Relaxed point defects in CuAlLi2O4 (P2/m)

Each is one defect in a periodic cell, named by the atoms that it adds and removes. Nearby atoms may have rearranged, and its site needn't be the most stable one. Unless it was free, the lattice is the bulk crystal's, which may come from another functional.

One O vacancy (Al16Cu16Li32O63, net moment 2 μB), relaxed in r2SCAN:
127
Lattice="0 11.3439 0 -9.8521 -17.0159 0.0096 6.5562 0 9.4834" pbc="T T T"
Al -7.389 -12.76 0.007
Al -7.391 -9.926 0.007
Al -7.389 -7.092 0.007
Al -7.389 -4.254 0.019
Cu -0.003 0.002 0
Cu -0.003 2.834 0
Al -2.462 7.09 0.002
O -6.621 -11.345 1.048
O -6.621 -8.507 1.048
O -1.695 -2.836 1.046
O -1.695 -0.001 1.045
O -1.695 2.837 1.045
O -1.695 5.672 1.046
O -8.956 -15.598 1.094
O -8.974 -12.753 1.062
O -8.969 -9.926 1.065
O -8.974 -7.099 1.062
O -4.041 -7.09 1.055
O -6.623 -5.666 1.068
O -4.036 -4.254 1.058
O -6.623 -2.842 1.068
O -4.041 -1.418 1.055
O -4.042 1.418 1.054
Li -5.546 -4.254 2.3
Li 1.549 2.975 2.303
Li 1.549 11.205 2.303
Li -5.761 -12.778 2.395
Li -8.202 -11.327 2.39
Li -5.763 -9.926 2.385
Li -8.202 -8.525 2.39
Li -3.304 -8.508 2.373
Li -5.761 -7.074 2.395
Li -3.281 -5.687 2.386
Li -0.823 -4.254 2.375
Li -3.281 -2.821 2.386
Li -0.859 -1.449 2.364
Li -3.304 0 2.373
Li -0.815 1.418 2.376
Li -0.859 4.285 2.364
O -4.883 -11.347 3.698
O -4.883 -8.505 3.698
O -2.54 -7.089 3.69
O -4.895 -5.66 3.688
O -2.534 -4.254 3.688
O -4.895 -2.848 3.688
O 0.047 -2.824 3.691
O -2.54 -1.419 3.69
O 0.084 0.052 3.702
O -2.54 1.418 3.681
O 0.084 2.784 3.702
O 2.391 4.204 3.668
O 0.047 5.66 3.691
O 2.391 7.09 3.678
O 2.391 9.976 3.668
Cu -6.594 -16.973 4.719
Cu -6.594 -14.223 4.719
Al -4.12 -9.926 4.74
Cu -1.673 -8.503 4.742
Cu -1.65 -5.672 4.745
Al -4.129 -4.254 4.742
Cu -1.65 -2.836 4.745
Al 0.826 -1.406 4.731
Cu -1.673 -0.005 4.742
Al 0.826 4.242 4.731
Al 0.823 7.09 4.733
Al -4.142 -12.765 4.766
Cu -6.567 -11.362 4.752
Cu -6.567 -8.49 4.752
Al -4.142 -7.087 4.766
Al 0.654 1.418 4.886
O 1.576 0.056 5.744
O 1.576 2.78 5.744
O -5.72 -15.598 5.773
O -3.33 -11.338 5.783
O -5.695 -9.926 5.796
O -3.33 -8.514 5.783
O -0.757 -7.102 5.791
O -3.35 -5.669 5.788
O -0.755 -4.254 5.795
O -3.35 -2.839 5.788
O 1.586 -2.82 5.778
O -0.757 -1.406 5.791
O 1.586 5.656 5.778
O -5.641 -12.675 5.873
O -5.641 -7.177 5.873
O -0.853 1.418 5.869
Li -2.486 -12.766 7.117
Li -4.936 -11.346 7.11
Li -2.477 -9.926 7.118
Li -4.936 -8.505 7.11
Li -0.028 -8.48 7.144
Li -2.486 -7.086 7.117
Li -0.002 -5.671 7.109
Li -2.487 -4.254 7.116
Li -0.002 -2.837 7.109
Li 2.531 -1.436 7.081
Li -0.028 -0.028 7.144
Li 2.479 1.418 7.087
Li 4.889 2.854 7.076
Li 2.531 4.272 7.081
Li 2.469 7.09 7.103
Li 4.889 11.326 7.076
O -1.605 -11.347 8.449
O -1.605 -8.505 8.449
O 0.741 -7.088 8.431
O 0.743 -4.254 8.435
O 3.323 -2.839 8.445
O 0.741 -1.42 8.431
O 3.325 -0.001 8.436
O 0.741 1.418 8.426
O 5.673 1.418 8.427
O 3.325 2.836 8.436
O 5.676 4.253 8.431
O 3.323 5.675 8.445
O 5.671 7.09 8.427
O 5.676 9.927 8.431
O -1.602 -5.67 8.456
O -1.602 -2.838 8.456
Cu 1.63 -5.676 9.482
Cu 1.63 -2.832 9.482
Al 4.092 -1.417 9.481
Cu 1.629 0.001 9.482
Al 4.092 1.418 9.48
Cu 1.629 2.835 9.482
Al 4.092 4.253 9.481
Cu 6.554 5.674 9.482
Cu 6.554 8.506 9.482
